Tetragonal Fr4NaLi3Te4 from first principles

Fr4NaLi3Te4 was derived from FrNaTe (P4/nmm; itself a constructed crystal) by replacing 75% of the Na by Li in an ordered pattern.

Method
We optimised the atoms and lattice with plane-wave HSE06 in VASP, keeping the symmetry. For comparison we relaxed it with r2SCAN (VASP) and the machine-learned potential PET-MAD-S 1.6.

Computing times, on virtual CPUs of a shared Intel Xeon server
Method | k-points | One run
HSE06 (VASP) | 2×2×2 | 5 min on 4 CPUs
r2SCAN (VASP) | 4×4×4 | 5.4 min on 4 CPUs
TASK (VASP) | 4×4×4 | 4.7 min on 2 CPUs
r2SCANh (VASP) | 2×2×2 | 2.6 min on 8 CPUs
PET-MAD-S 1.6 | n/a | under 1 s on 1 CPU
One run is the wall time to compute the 12-atom cell from scratch, at fixed geometry with those k-points, plus any analysis of its bands, orbitals and charges, which differs between methods. Semilocal runs correct the energies, forces and stresses of HSE06 (VASP) for a coarse k-mesh, and a single run's time leaves them out.

Spin-orbit coupling is left out of the properties listed below, though the crystal holds Te. The HSE06 k-mesh is coarse, which can put its gap about 0.05 eV off.

Structure
The crystal is tetragonal (I-42m). Its primitive cell in extended XYZ format, in Å:
12
Lattice="-5.1697 5.1697 0 -5.1697 -5.1697 0 5.1697 0 8.5157" pbc="T T T"
Li 0 0 0
Li -5.17 0 0
Li -2.585 -2.585 0
Na -2.585 2.585 0
Te 2.585 -0.104 7.025
Te -2.585 0.104 7.025
Te -5.066 -2.585 1.491
Te -5.274 2.585 1.491
Fr -7.755 -0.031 2.886
Fr -2.585 0.031 2.886
Fr 0.031 2.585 5.629
Fr -0.031 -2.585 5.629

Stability
At 0 K, PET-MAD-S 1.6 finds no imaginary vibration in a supercell of 48 atoms. Its HSE06 energy of mixing from FrNaTe and FrLiTe in the P4/nmm structure is +9 meV/atom.

Properties
Property | HSE06 | r2SCAN | PET-MAD-S 1.6
Band gap (eV) | 2.56 | 2.34 | n/a
Formation energy (eV/atom) | −1.118 | −1.212 | −1.178
Volume per atom (Å³) | 37.93 | 38.08 | 37.69
Bulk modulus (GPa) | n/a | n/a | 13
Harmonic-mean electron mass (m_e) | n/a | 0.222 | n/a
Harmonic-mean hole mass (m_e) | n/a | 0.85 | n/a

In HSE06 the gap is indirect; the valence edge is mainly Te p; the conduction edge is mainly Te s and Fr s. TASK in the program VASP disagrees on the band gap, giving 4.20 eV.